Relaxed crystal structures

Hg2Ge2AsP3 (C2), relaxed in r2SCAN+rVV10:
{"group": "C2", "cell": {"a": 12.367, "b": 5.747, "c": 5.779, "beta": 117.38}, "sites": [["Hg", "4c", 0.1304, 0, 0.8678], ["Ge", "4c", 0.1262, 0.4858, 0.3798], ["As", "2a", 0, 0.7174, 0], ["P", "2b", 0, 0.2703, 0.5], ["P", "4c", 0.2492, 0.2364, 0.2815]]}

Cu2MgGeTe4 (I-4), relaxed in r2SCAN+rVV10:
{"group": "I-4", "cell": {"a": 6.07, "c": 12.173}, "sites": [["Cu", "2a", 0, 0, 0], ["Cu", "2c", 0, 0.5, 0.25], ["Mg", "2b", 0, 0, 0.5], ["Ge", "2d", 0, 0.5, 0.75], ["Te", "8g", 0.2611, 0.2686, 0.3721]]}
